Relaxed structures from a DFT study of these cases:
- the Cu-H pair (Cu on Al's site and interstitial H) in Al (Fm-3m); 108-site supercell
- Cu on Al's site in Al (Fm-3m); 108-site supercell
- interstitial H in Al (Fm-3m); 108-site supercell

They can include metastable forms, forms that only their symmetry keeps from distorting, and reference structures, such as a clean host or a free molecule. Many lattices were held, and may come from another functional. Learned potentials proposed many of the starting structures, and made any amorphous part.

A supercell with H in place of Al (107 Al and 1 H atoms), relaxed in r2SCAN:
108
Lattice="0 0 11.9621 11.9621 0 0 0 11.9621 0" pbc="T T T"
Al 3.999 0 0
H 7.975 0 0
Al 11.951 0 0
Al 1.994 1.991 0
Al 6.006 1.968 0
Al 9.943 1.968 0
Al 3.999 3.976 0
Al 7.975 3.976 0
Al 11.951 3.976 0
Al 1.994 5.981 0
Al 5.984 5.981 0
Al 9.966 5.981 0
Al 3.999 7.986 0
Al 7.975 7.986 0
Al 11.951 7.986 0
Al 1.994 9.971 0
Al 6.006 9.994 0
Al 9.943 9.994 0
Al 1.994 0 1.991
Al 6.006 0 1.968
Al 9.943 0 1.968
Al 0 1.994 1.994
Al 3.988 1.994 1.994
Al 7.975 1.968 1.968
Al 1.994 3.987 1.992
Al 5.981 3.987 1.994
Al 9.969 3.987 1.994
Al 0 5.981 1.992
Al 3.988 5.981 1.992
Al 7.975 5.981 1.991
Al 1.994 7.975 1.992
Al 5.981 7.975 1.994
Al 9.969 7.975 1.994
Al 0 9.968 1.994
Al 3.988 9.968 1.994
Al 7.975 9.994 1.968
Al 3.999 0 3.976
Al 7.975 0 3.976
Al 11.951 0 3.976
Al 1.994 1.992 3.987
Al 5.981 1.994 3.987
Al 9.969 1.994 3.987
Al 0.001 3.988 3.988
Al 3.987 3.988 3.988
Al 7.975 3.976 3.976
Al 1.994 5.981 3.988
Al 5.983 5.981 3.987
Al 9.967 5.981 3.987
Al 0.001 7.974 3.988
Al 3.987 7.974 3.988
Al 7.975 7.986 3.976
Al 1.994 9.97 3.987
Al 5.981 9.968 3.987
Al 9.969 9.968 3.987
Al 1.994 0 5.981
Al 5.984 0 5.981
Al 9.966 0 5.981
Al 0 1.992 5.981
Al 3.988 1.992 5.981
Al 7.975 1.991 5.981
Al 1.994 3.988 5.981
Al 5.983 3.987 5.981
Al 9.967 3.987 5.981
Al 0.001 5.981 5.981
Al 3.987 5.981 5.981
Al 7.975 5.981 5.981
Al 1.994 7.974 5.981
Al 5.983 7.975 5.981
Al 9.967 7.975 5.981
Al 0 9.97 5.981
Al 3.988 9.97 5.981
Al 7.975 9.971 5.981
Al 3.999 0 7.986
Al 7.975 0 7.986
Al 11.951 0 7.986
Al 1.994 1.992 7.975
Al 5.981 1.994 7.975
Al 9.969 1.994 7.975
Al 0.001 3.988 7.974
Al 3.987 3.988 7.974
Al 7.975 3.976 7.986
Al 1.994 5.981 7.974
Al 5.983 5.981 7.975
Al 9.967 5.981 7.975
Al 0.001 7.974 7.974
Al 3.987 7.974 7.974
Al 7.975 7.986 7.986
Al 1.994 9.97 7.975
Al 5.981 9.968 7.975
Al 9.969 9.968 7.975
Al 1.994 0 9.971
Al 6.006 0 9.994
Al 9.943 0 9.994
Al 0 1.994 9.968
Al 3.988 1.994 9.968
Al 7.975 1.968 9.994
Al 1.994 3.987 9.97
Al 5.981 3.987 9.968
Al 9.969 3.987 9.968
Al 0 5.981 9.97
Al 3.988 5.981 9.97
Al 7.975 5.981 9.971
Al 1.994 7.975 9.97
Al 5.981 7.975 9.968
Al 9.969 7.975 9.968
Al 0 9.968 9.968
Al 3.988 9.968 9.968
Al 7.975 9.994 9.994

A supercell with H in place of Al (107 Al and 1 H atoms), relaxed in r2SCAN:
108
Lattice="0 0 11.9621 11.9621 0 0 0 11.9621 0" pbc="T T T"
Al 3.983 0 0
Al 11.957 0 0
Al 1.992 1.991 0
Al 3.997 3.977 0.001
Al 7.975 3.992 0
Al 1.996 5.979 -0.001
Al 5.983 5.983 0
Al 9.967 5.987 0
Al 0.009 7.965 0.005
Al 7.974 7.98 0
Al 1.988 9.97 0
Al 9.983 9.953 0.05
Al 1.992 0 1.991
Al 0.005 1.993 1.993
Al 3.988 1.993 1.993
Al 7.981 1.972 1.972
Al 1.997 3.989 1.993
Al 5.982 3.987 1.993
Al 9.971 3.991 1.994
Al 0.005 5.974 1.997
Al 3.985 5.978 1.993
Al 7.975 5.983 1.991
Al 2 7.97 1.997
Al 5.981 7.969 1.993
Al 9.976 7.959 2.009
Al 0.015 9.96 2.009
Al 3.983 9.966 1.994
Al 7.977 9.983 1.987
Al 6.003 11.956 1.972
Al 9.954 11.96 1.987
Al 3.997 0.001 3.977
Al 7.975 0 3.992
Al 1.997 1.993 3.989
Al 5.982 1.993 3.987
Al 9.971 1.994 3.991
Al 0 3.992 3.992
Al 3.98 3.995 3.995
Al 7.974 3.977 3.977
Al 1.998 5.977 3.989
Al 5.982 5.978 3.989
Al 9.969 5.98 3.993
Al 0.006 7.968 3.995
Al 3.983 7.975 3.992
Al 7.976 7.978 3.981
Al 1.995 9.968 3.993
Al 5.981 9.966 3.991
Al 9.969 9.968 4
Al 11.958 11.961 3.981
Al 1.996 -0.001 5.979
Al 5.983 0 5.983
Al 9.967 0 5.987
Al 0.005 1.997 5.974
Al 3.985 1.993 5.978
Al 7.975 1.991 5.983
Al 1.998 3.989 5.977
Al 5.982 3.989 5.978
Al 9.969 3.993 5.98
Al 3.986 5.977 5.977
Al 7.976 5.979 5.979
Al 11.961 5.98 5.98
Al 1.995 7.976 5.98
Al 5.977 7.97 5.974
Al 9.971 7.975 5.985
Al 0 9.966 5.985
Al 3.981 9.968 5.98
Al 7.974 9.97 5.987
Al 0.009 0.005 7.965
Al 7.974 0 7.98
Al 2 1.997 7.97
Al 5.981 1.993 7.969
Al 9.976 2.009 7.959
Al 0.006 3.995 7.968
Al 3.983 3.992 7.975
Al 7.976 3.981 7.978
Al 1.995 5.98 7.976
Al 5.977 5.974 7.97
Al 9.971 5.985 7.975
Al 3.98 7.968 7.968
Al 7.97 7.965 7.965
Al 11.953 7.983 7.983
Al 1.989 9.966 7.975
Al 5.965 9.96 7.959
Al 9.957 9.979 7.993
Al 3.994 11.961 7.978
Al 1.988 0 9.97
Al 9.983 0.05 9.953
Al 0.015 2.009 9.96
Al 3.983 1.994 9.966
Al 7.977 1.987 9.983
Al 1.995 3.993 9.968
Al 5.981 3.991 9.966
Al 9.969 4 9.968
Al 0 5.985 9.966
Al 3.981 5.98 9.968
Al 7.974 5.987 9.97
Al 1.989 7.975 9.966
Al 5.965 7.959 9.96
Al 9.957 7.993 9.979
Al 3.975 9.968 9.968
Al 7.925 9.953 9.953
Al 11.944 9.979 9.979
Al 5.988 11.96 9.983
H 8.865 11.071 11.071
Al 6.003 1.972 11.956
Al 9.954 1.987 11.96
Al 11.958 3.981 11.961
Al 3.994 7.978 11.961
Al 5.988 9.983 11.96

A supercell with Cu in place of Al and interstitial H (107 Al, 1 Cu and 1 H atoms), relaxed in r2SCAN:
109
Lattice="0 0 11.9621 11.9621 0 0 0 11.9621 0" pbc="T T T"
Al 2.005 1.997 -0.001
Al 6.015 1.974 0.004
Al 3.993 3.985 0.001
Al 1.991 5.978 0
Al 5.981 5.989 0
Al 9.971 5.992 -0.001
Al 7.971 7.983 0.004
Al 11.959 7.981 0.001
Al 2.001 9.968 0
Al 9.949 10.003 0.004
Al 3.996 11.958 0.004
H 7.107 11.094 0.868
Al 2.001 0 1.994
Al 5.937 0.034 2.038
Al 3.975 2.01 2
Al 7.971 1.974 1.959
Al 11.958 1.989 1.988
Al 1.99 3.991 1.996
Al 5.983 3.986 1.991
Al 9.964 3.983 1.988
Al 0.004 5.977 1.996
Al 3.986 5.979 1.997
Al 7.974 5.989 1.994
Al 1.991 7.973 1.997
Al 5.979 7.977 1.996
Al 9.984 7.963 2
Al 8.008 9.924 2.038
Al 3.99 9.966 1.996
Al 11.961 9.971 1.991
Al 9.949 11.958 1.959
Al 3.969 0.003 4.005
Al 1.986 1.999 3.99
Al 5.974 2.01 3.999
Al 9.964 1.989 3.975
Al 3.983 3.993 3.992
Al 7.973 3.985 3.981
Al 11.96 3.986 3.981
Al 1.992 5.979 3.984
Al 5.977 5.979 3.989
Al 9.974 5.973 3.99
Al 0.006 7.97 3.992
Al 3.988 7.975 3.987
Al 7.978 7.957 4.005
Al 1.991 9.965 3.989
Al 5.979 9.966 3.985
Al 9.984 9.962 3.999
Al 7.971 11.958 3.979
Al 11.959 11.961 3.981
Al 1.991 0 5.984
Al 5.981 0 5.973
Al 9.971 0.001 5.97
Al 0.002 1.995 5.981
Al 3.985 1.999 5.989
Al 7.976 1.997 5.97
Al 1.991 3.991 5.984
Al 5.979 3.991 5.985
Al 9.97 3.989 5.981
Al 0.003 5.978 5.984
Al 3.99 5.979 5.983
Al 7.975 5.978 5.984
Al 1.992 7.978 5.983
Al 5.977 7.973 5.983
Al 9.974 7.972 5.989
Al 0.004 9.966 5.985
Al 3.986 9.965 5.983
Al 7.974 9.968 5.973
Al 7.977 0.002 7.948
Al 0.005 0.002 7.97
Al 1.994 1.995 7.973
Al 5.987 1.989 7.979
Al 9.969 1.994 7.971
Al 0.001 3.988 7.974
Al 3.994 3.986 7.976
Al 7.977 3.992 7.97
Al 1.991 5.978 7.972
Al 5.979 5.977 7.971
Al 9.97 5.981 7.973
Al 3.983 7.97 7.969
Al 7.973 7.981 7.977
Al 11.96 7.981 7.976
Al 1.99 9.966 7.971
Al 5.983 9.971 7.976
Al 9.964 9.974 7.979
Al 3.993 11.961 7.977
Al 2.005 0.001 9.966
Al 9.971 0.006 9.966
Al 0.003 1.994 9.968
Al 4 1.989 9.973
Al 7.98 1.996 9.966
Al 1.994 3.989 9.967
Al 5.987 3.983 9.973
Al 9.969 3.991 9.968
Al 0.002 5.981 9.967
Al 3.985 5.973 9.963
Al 7.976 5.992 9.966
Al 1.986 7.972 9.963
Al 5.974 7.963 9.952
Al 9.964 7.987 9.973
Al 3.975 9.962 9.952
Al 7.971 10.003 9.988
Al 11.958 9.974 9.973
Al 6.015 11.958 9.988
Cu 8.143 0.169 11.793
Al 5.937 9.924 11.928
Al 0.026 0.002 11.96
Al 9.971 1.996 11.956
Al 0.005 3.992 11.96
Al 7.977 4.014 11.96
Al 3.969 7.957 11.959

A supercell with Cu in place of Al and interstitial H (107 Al, 1 Cu and 1 H atoms), relaxed in r2SCAN:
109
Lattice="0 0 11.9621 11.9621 0 0 0 11.9621 0" pbc="T T T"
Al 3.977 0 0
Al 5.98 1.975 0.024
Al 9.938 1.964 0
Al 3.981 3.991 0.005
Al 7.968 4.02 0.021
Al 5.975 5.988 0.004
Al 0.003 7.968 0.005
Al 7.975 7.964 0
Al 2.001 9.962 0.004
Al 9.95 9.967 0.024
Al 0.032 11.956 0.021
Al 1.998 -0.001 2
Al 6.01 0 1.965
Al 3.987 1.992 1.996
Al 7.973 1.965 1.964
Al 11.955 1.99 1.99
Al 1.993 3.987 1.996
Al 5.978 3.986 1.999
Al 9.964 3.98 1.99
Al 0 5.981 1.996
Al 3.984 5.984 1.999
Al 7.974 5.985 2
Al 1.997 7.971 1.999
Al 5.986 7.982 1.99
Al 9.967 7.975 1.996
Al -0.001 9.966 1.999
Al 3.994 9.973 1.99
Al 7.975 9.998 1.965
Al 9.94 11.961 1.964
Al 3.985 -0.001 3.979
Al 7.975 0 3.998
Al 11.958 0 3.985
Al 1.999 1.997 3.983
Al 5.985 1.99 3.982
Al 9.965 1.99 3.98
Al 0.002 3.99 3.977
Al 3.989 3.984 3.986
Al 7.975 3.983 3.985
Al 1.997 5.984 3.985
Al 5.979 5.981 3.988
Al 9.972 5.986 3.983
Al 3.986 7.974 3.983
Al 7.974 7.972 3.979
Al 11.959 7.976 3.986
Al 1.994 9.967 3.988
Al 5.98 9.968 3.971
Al 9.965 9.972 3.982
Al 1.993 0.001 5.983
Al 9.966 0.004 5.985
Al 0.024 2.003 5.957
Al 3.988 1.996 5.983
Al 7.978 1.991 5.985
Al 2.002 3.992 5.976
Al 5.983 3.983 5.985
Al 9.978 4.011 5.957
Al 0.005 5.989 5.976
Al 3.988 5.981 5.982
Al 7.975 5.98 5.983
Al 1.994 7.975 5.982
Al 5.973 7.966 5.976
Al 9.971 7.975 5.983
Al 7.969 9.943 5.958
Al 3.978 9.96 5.976
Al 11.958 9.97 5.985
Al 5.956 11.956 5.958
Al 10.042 2.067 7.903
Al 7.902 11.889 7.892
Al 3.99 0 7.977
Al 11.953 0.005 7.982
Al 1.994 1.997 7.974
Al 5.991 1.985 7.988
Al 0.022 4.009 7.969
Al 3.991 3.984 7.977
Al 7.98 3.979 7.982
Al 1.999 5.986 7.974
Al 5.98 5.979 7.974
Al 9.971 5.981 7.974
Al 3.984 7.972 7.976
Al 7.975 7.978 7.977
Al 11.958 7.978 7.977
Al 5.961 9.948 7.974
Al 1.992 9.967 7.974
Al 9.96 9.978 7.988
H 8.966 0.991 8.973
Al 1.994 0.001 9.966
Al 6.014 0.006 9.994
Al 3.993 1.99 9.971
Al 11.95 1.986 9.966
Al 1.993 3.987 9.964
Al 5.966 4 9.977
Al 9.961 3.975 9.966
Al 0 5.981 9.964
Al 3.983 5.985 9.965
Al 7.976 5.981 9.966
Al 1.998 7.971 9.965
Al 5.986 7.983 9.971
Al 9.965 7.981 9.971
Al 0.013 9.953 9.977
Al 3.996 9.974 9.971
Al 7.981 10.001 9.994
Al 7.913 2.03 10.073
Al 10.005 11.9 10.073
Cu 7.986 0.011 11.936
Al 1.992 1.996 11.961
Al 11.956 3.981 11.958
Al 1.994 5.981 11.96
Al 9.97 5.98 11.961
Al 3.989 7.977 11.96
Al 6.014 10.001 11.959

A supercell with Cu in place of Al and interstitial H (107 Al, 1 Cu and 1 H atoms), relaxed in r2SCAN:
109
Lattice="0 0 11.9621 11.9621 0 0 0 11.9621 0" pbc="T T T"
Cu 8.024 0.017 0.049
Al 6.016 2 0.024
Al 9.952 1.973 0.006
Al 7.981 4.011 0.006
Al 1.99 5.974 0.004
Al 5.979 5.983 0
Al 3.983 7.956 0.02
Al 11.953 7.975 0.004
Al 1.976 9.961 0.02
Al 1.997 -0.001 1.994
Al 6.012 0.002 1.962
Al 9.944 0.003 1.969
Al 3.995 1.989 1.989
Al 7.981 1.973 1.977
Al 11.955 1.988 1.99
Al 1.994 3.988 1.996
Al 5.985 3.987 1.997
Al 9.969 3.984 1.994
Al 3.985 5.976 2.002
Al 7.974 5.982 1.997
Al 11.96 5.978 1.998
Al 1.989 7.97 2.004
Al 5.982 7.981 1.992
Al 9.965 7.985 1.99
Al 3.994 9.971 1.991
Al 7.973 9.999 1.965
Al 11.95 9.973 1.993
Al 3.99 0 3.984
Al 7.973 0 4.003
Al 11.954 0 3.979
Al 1.989 2.001 3.98
Al 5.984 1.989 3.982
Al 9.965 1.988 3.98
Al 3.989 3.99 3.981
Al 7.973 3.985 3.986
Al 11.956 3.987 3.982
Al 1.994 5.98 3.988
Al 5.978 5.977 3.985
Al 9.973 5.978 3.985
Al 3.988 7.977 3.987
Al 7.978 7.975 3.978
Al 11.959 7.979 3.984
Al 1.993 9.966 3.988
Al 5.984 9.973 3.979
Al 9.968 9.973 3.975
Al 1.971 0.005 5.958
Al 9.969 -0.001 5.985
Al 3.981 2.017 5.959
Al 7.97 1.991 5.988
Al 11.955 2.001 5.976
Al 1.989 3.995 5.976
Al 5.977 3.985 5.983
Al 9.971 3.988 5.982
Al 0 5.98 5.981
Al 3.988 5.982 5.982
Al 7.979 5.974 5.977
Al 1.998 7.979 5.985
Al 5.983 7.954 5.96
Al 9.978 7.97 5.976
Al 0 9.966 5.981
Al 3.99 9.97 5.983
Al 7.994 9.961 5.963
Al 5.975 11.957 5.987
Al 3.916 0.065 7.904
Al 6.046 9.902 7.915
Al 11.958 0 7.978
Al 1.971 2.017 7.969
Al 5.98 1.982 7.991
Al 9.964 1.989 7.983
Al 3.989 3.984 7.976
Al 7.973 3.985 7.977
Al 11.956 3.99 7.976
Al 1.995 5.982 7.976
Al 5.977 5.981 7.973
Al 9.976 5.976 7.973
Al -0.001 7.977 7.976
Al 3.992 7.98 7.979
Al 7.995 7.956 7.971
Al 1.996 9.97 7.977
Al 9.965 9.971 7.982
Al 7.969 11.956 7.975
H 4.992 10.989 8.979
Al 9.937 0.002 9.999
Al 4.004 1.982 9.967
Al 7.999 2 10.003
Al 11.957 1.989 9.971
Al 1.996 3.985 9.965
Al 5.983 3.985 9.97
Al 9.972 3.987 9.972
Al 3.986 5.981 9.964
Al 7.975 5.983 9.966
Al 11.96 5.977 9.966
Al 1.972 7.954 9.97
Al 5.979 7.982 9.966
Al 9.966 7.981 9.97
Al 3.928 9.902 10.033
Al 7.972 9.993 9.991
Al 11.954 9.973 9.971
Al 2 11.957 9.962
Al 6.103 0.059 10.09
Al 0.015 0 11.96
Al 2.001 1.991 11.958
Al 3.99 3.985 11.96
Al 11.961 3.985 11.96
Al 9.972 5.982 11.961
Al 7.971 7.967 11.959
Al 6.004 9.993 11.959
Al 9.94 9.999 11.961
Al 3.988 11.956 11.956

A supercell with Cu in place of Al and interstitial H (107 Al, 1 Cu and 1 H atoms), relaxed in r2SCAN:
109
Lattice="0 0 11.9621 11.9621 0 0 0 11.9621 0" pbc="T T T"
Al 3.977 -0.001 0.001
Al 6.01 1.965 -0.001
Al 7.976 3.997 0.001
Al 11.958 3.985 0.001
Al 9.971 5.978 -0.001
Al 3.989 7.979 0.001
Al 7.984 7.97 0.009
Al 11.952 7.985 0.008
Al 1.997 9.966 -0.001
Cu 7.999 11.938 0.024
Al 0.005 11.953 0.009
Al 1.997 0.001 1.996
Al 6.005 0.003 1.966
Al 9.94 0.037 1.966
Al 3.993 1.993 1.991
Al 7.972 1.97 1.966
Al 11.957 1.995 1.99
Al 1.995 3.988 1.997
Al 5.981 3.982 1.991
Al 9.964 3.98 1.99
Al 0.003 5.978 1.997
Al 3.987 5.979 1.997
Al 7.974 5.978 1.996
Al 9.969 7.95 1.994
Al 1.997 7.972 1.997
Al 5.98 7.98 1.99
Al 0.025 9.968 1.994
Al 3.995 9.972 1.99
Al 7.938 9.997 1.966
H 9.933 10.004 1.958
Al 1.993 1.996 3.99
Al 5.985 1.99 3.982
Al 9.965 1.995 3.982
Al 3.988 3.986 3.988
Al 7.976 3.985 3.983
Al 11.958 3.985 3.983
Al 1.995 5.98 3.99
Al 5.978 5.981 3.99
Al 9.972 5.978 3.99
Al 3.989 7.979 3.983
Al 7.983 7.985 3.977
Al 11.955 7.981 3.981
Al 1.997 9.965 3.99
Al 5.98 9.972 3.982
Al 9.969 9.968 4.012
Al 3.989 11.961 3.983
Al 7.984 11.953 3.992
Al 11.952 11.954 3.977
Al 1.994 0.001 5.981
Al 5.979 0.002 5.981
Al 9.971 0.001 5.985
Al 0.003 1.996 5.981
Al 3.986 1.998 5.982
Al 7.973 1.995 5.981
Al 1.995 3.987 5.982
Al 5.977 3.988 5.982
Al 9.972 3.988 5.983
Al 0.003 5.98 5.982
Al 3.988 5.98 5.982
Al 7.973 5.981 5.981
Al 1.995 7.972 5.982
Al 5.978 7.972 5.981
Al 9.972 7.972 5.984
Al 0.003 9.965 5.984
Al 3.987 9.965 5.983
Al 7.974 9.966 5.985
Al 3.99 0.003 7.978
Al 7.976 -0.001 7.965
Al 1.995 1.998 7.974
Al 5.982 1.992 7.981
Al 9.966 1.993 7.98
Al 0.001 3.986 7.976
Al 3.988 3.986 7.976
Al 7.972 3.984 7.978
Al 1.995 5.98 7.975
Al 5.977 5.98 7.974
Al 9.972 5.979 7.974
Al 3.988 7.974 7.976
Al 7.976 7.979 7.977
Al 11.958 7.979 7.977
Al 1.995 9.965 7.974
Al 5.981 9.971 7.98
Al 9.964 9.972 7.983
Al 11.958 11.961 7.977
Al 1.994 0.002 9.967
Al 6.01 0.001 9.997
Al 9.941 0.003 9.992
Al 3.994 1.992 9.97
Al 7.974 1.965 9.997
Al 11.957 1.99 9.973
Al 1.995 3.988 9.964
Al 5.982 3.981 9.97
Al 9.966 3.982 9.969
Al 0.003 5.981 9.966
Al 3.986 5.98 9.964
Al 7.973 5.981 9.967
Al 1.993 7.972 9.966
Al 5.985 7.98 9.973
Al 9.965 7.98 9.967
Al 3.993 9.971 9.969
Al 7.972 9.996 9.992
Al 11.957 9.972 9.967
Al 9.94 9.997 11.925
Al 1.994 1.995 11.96
Al 9.941 1.97 11.959
Al 3.99 3.984 11.959
Al 1.994 5.981 11.961
Al 5.979 5.981 11.96
Al 6.005 9.996 11.959

A supercell with Cu in place of Al and interstitial H (107 Al, 1 Cu and 1 H atoms), relaxed in r2SCAN:
109
Lattice="0 0 11.9621 11.9621 0 0 0 11.9621 0" pbc="T T T"
Al 0.013 0.001 0
Al 3.975 0.001 0
Al 1.994 1.995 0
Al 5.976 1.973 0
Al 9.973 1.973 0
H 7.975 2.104 0
Al 0.002 3.984 0
Al 3.986 3.984 0
Al 7.975 4.026 0
Al 1.994 5.981 0
Al 5.975 5.983 0
Al 9.974 5.983 0
Al 0.003 7.975 0
Al 3.984 7.975 0
Al 7.975 7.954 0
Al 1.994 9.965 0
Al 5.999 9.981 0
Al 9.95 9.981 0
Cu 7.975 11.773 0
Al 1.994 0.001 1.994
Al 6.02 0.007 1.954
Al 9.929 0.007 1.954
Al 3.989 1.991 1.993
Al 7.975 1.973 1.998
Al 11.96 1.991 1.993
Al 1.994 3.987 1.994
Al 5.988 3.977 1.987
Al 9.962 3.977 1.987
Al 0.002 5.981 1.998
Al 3.986 5.981 1.998
Al 7.975 5.983 1.999
Al 1.994 7.975 2
Al 5.985 7.98 1.99
Al 9.965 7.98 1.99
Al 3.995 9.972 1.992
Al 7.975 9.981 1.976
Al 11.954 9.972 1.992
Al 7.975 0.001 4
Al 1.994 1.996 3.989
Al 5.982 1.991 3.985
Al 9.967 1.991 3.985
Al 0 3.988 3.987
Al 3.988 3.988 3.987
Al 7.975 3.984 3.989
Al 1.994 5.984 3.988
Al 5.977 5.981 3.989
Al 9.973 5.981 3.989
Al 3.989 7.977 3.986
Al 7.975 7.975 3.99
Al 11.961 7.977 3.986
Al 1.994 9.964 3.99
Al 5.983 9.972 3.979
Al 9.966 9.972 3.979
Al 3.991 11.96 3.983
Al 11.958 11.96 3.983
Al 5.981 0.001 5.981
Al 9.969 0.001 5.981
Al 0.002 1.996 5.981
Al 3.985 1.996 5.981
Al 7.975 1.995 5.981
Al 1.994 3.989 5.981
Al 5.98 3.987 5.981
Al 9.969 3.987 5.981
Al 0.001 5.984 5.981
Al 3.987 5.984 5.981
Al 7.975 5.981 5.981
Al 1.994 7.974 5.981
Al 5.975 7.975 5.981
Al 9.975 7.975 5.981
Al 0.002 9.964 5.981
Al 3.985 9.964 5.981
Al 7.975 9.965 5.981
Al 1.994 11.959 5.981
Al 7.975 0.001 7.962
Al 1.994 1.996 7.973
Al 5.982 1.991 7.977
Al 9.967 1.991 7.977
Al 0 3.988 7.975
Al 3.988 3.988 7.975
Al 7.975 3.984 7.973
Al 1.994 5.984 7.974
Al 5.977 5.981 7.973
Al 9.973 5.981 7.973
Al 3.989 7.977 7.976
Al 7.975 7.975 7.972
Al 11.961 7.977 7.976
Al 1.994 9.964 7.972
Al 5.983 9.972 7.983
Al 9.966 9.972 7.983
Al 3.991 11.96 7.979
Al 11.958 11.96 7.979
Al 1.994 0.001 9.968
Al 6.02 0.007 10.008
Al 9.929 0.007 10.008
Al 3.989 1.991 9.969
Al 7.975 1.973 9.964
Al 11.96 1.991 9.969
Al 1.994 3.987 9.968
Al 5.988 3.977 9.975
Al 9.962 3.977 9.975
Al 0.002 5.981 9.964
Al 3.986 5.981 9.964
Al 7.975 5.983 9.963
Al 1.994 7.975 9.962
Al 5.985 7.98 9.972
Al 9.965 7.98 9.972
Al 3.995 9.972 9.971
Al 7.975 9.981 9.986
Al 11.954 9.972 9.971
